Relaxed crystal structures

Ta4VSi3 (I4/mcm), relaxed in PBEsol:
{"group": "I4/mcm", "cell": {"a": 9.863, "c": 4.917}, "sites": [["V", "4b", 0, 0.5, 0.25], ["Ta", "16k", 0.0784, 0.2204, 0], ["Si", "4a", 0, 0, 0.25], ["Si", "8h", 0.158, 0.658, 0]]}

Ta4CrSi3 (I4/mcm), relaxed in r2SCAN:
{"group": "I4/mcm", "cell": {"a": 9.91, "c": 4.92}, "sites": [["Cr", "4b", 0, 0.5, 0.25], ["Ta", "16k", 0.08, 0.2184, 0], ["Si", "4a", 0, 0, 0.25], ["Si", "8h", 0.1576, 0.6576, 0]]}

Nb4MoSi3 (I4/mcm), relaxed in r2SCAN:
{"group": "I4/mcm", "cell": {"a": 9.965, "c": 5.029}, "sites": [["Mo", "4b", 0, 0.5, 0.25], ["Nb", "16k", 0.0786, 0.2199, 0], ["Si", "4a", 0, 0, 0.25], ["Si", "8h", 0.161, 0.661, 0]]}

V4WSi3 (I4/mcm), relaxed in r2SCAN:
{"group": "I4/mcm", "cell": {"a": 9.359, "c": 4.855}, "sites": [["W", "4b", 0, 0.5, 0.25], ["V", "16k", 0.0721, 0.2247, 0], ["Si", "4a", 0, 0, 0.25], ["Si", "8h", 0.1719, 0.6719, 0]]}
